Relaxed structures: In0.5Ga0.5As/In0.25Al0.75As0.8125Sb0.1875 on InP(001)

Each layer is strained to the substrate's lattice, and an alloy is one quasirandom cell.

A superlattice of the two layers (Al17As43Ga12In19Sb5), relaxed in r2SCAN:
96
Lattice="8.3226 0 0 0 8.3226 0 0 0 35.0247" pbc="T T T"
Ga 4.208 4.212 0.632
Ga 8.295 4.298 0.653
Ga 4.18 8.271 0.69
In 0.007 8.199 0.772
As 2.097 4.196 1.944
As 6.241 4.291 2.064
As 2.224 8.304 2.138
As 6.123 8.2 2.196
In 2.127 2.147 3.582
In 6.216 2.122 3.576
In 2.144 6.187 3.636
Ga 6.186 6.201 3.609
As 8.214 6.235 4.985
As 0.009 2.078 5.093
As 4.173 2.198 5.214
As 4.281 6.131 5.15
Ga 4.209 4.188 6.638
In 8.288 4.193 6.608
In 4.2 8.303 6.631
In 8.281 8.281 6.61
As 2.183 4.262 8.021
As 6.149 4.158 8.137
As 2.072 8.214 8.14
As 6.247 0.007 8.255
In 2.108 2.115 9.535
Ga 2.115 6.197 9.523
Ga 6.216 6.203 9.535
Ga 6.21 2.122 9.554
As 0.001 6.125 10.844
As 8.216 2.2 10.949
As 4.167 6.23 10.933
As 4.264 2.085 11.039
Ga 4.207 8.286 12.33
In 8.274 8.293 12.326
Ga 4.184 4.191 12.352
Ga 8.283 4.196 12.369
As 2.185 0.007 13.682
As 2.087 4.157 13.67
As 6.215 4.26 13.776
As 6.132 8.228 13.841
In 2.116 6.254 15.234
In 2.142 2.07 15.258
In 6.176 2.101 15.294
Ga 6.184 6.228 15.256
As 8.215 6.262 16.621
As 0.011 2.058 16.749
As 4.248 6.251 16.782
As 4.142 2.062 16.958
In 0.041 4.201 18.214
Al 4.101 4.217 18.168
Al 4.191 8.254 18.257
In 8.261 8.279 18.288
As 2.202 4.308 19.681
As 2.182 8.167 19.654
Sb 6.117 4.17 19.814
As 6.107 8.277 19.833
In 2.213 2.06 21.046
Al 6.074 1.971 21.236
Al 2.135 6.258 21.191
Al 6.196 6.312 21.331
Sb 8.279 2.14 22.617
As 0.046 6.197 22.562
As 4.119 6.276 22.701
As 4.184 2.041 22.774
Al 4.074 4.176 24.041
Al 0.109 4.284 24.103
Al 4.143 8.303 24.147
In 0.014 8.235 24.219
As 2.116 4.179 25.553
Sb 6.226 4.184 25.553
As 2.207 8.313 25.636
As 6.114 8.306 25.636
Al 2.12 2.076 26.946
Al 6.191 1.999 27.044
Al 2.135 6.251 26.961
Al 6.183 6.328 27.059
As 0.021 6.283 28.242
As 0.026 2.04 28.258
As 4.131 6.268 28.428
As 4.118 2.057 28.45
Al 4.08 4.188 29.747
In 0.065 4.169 29.776
In 0.014 8.314 29.893
Al 4.133 8.293 29.864
As 2.201 4.271 31.283
As 2.193 8.223 31.347
Sb 6.125 4.163 31.355
As 6.119 8.293 31.355
Al 6.091 1.966 32.785
In 2.229 2.104 32.759
Al 2.14 6.229 32.781
Al 6.208 6.326 32.848
As 0.025 6.194 34.111
Sb 8.237 2.136 34.244
As 4.16 6.264 34.244
As 4.268 2.056 34.394
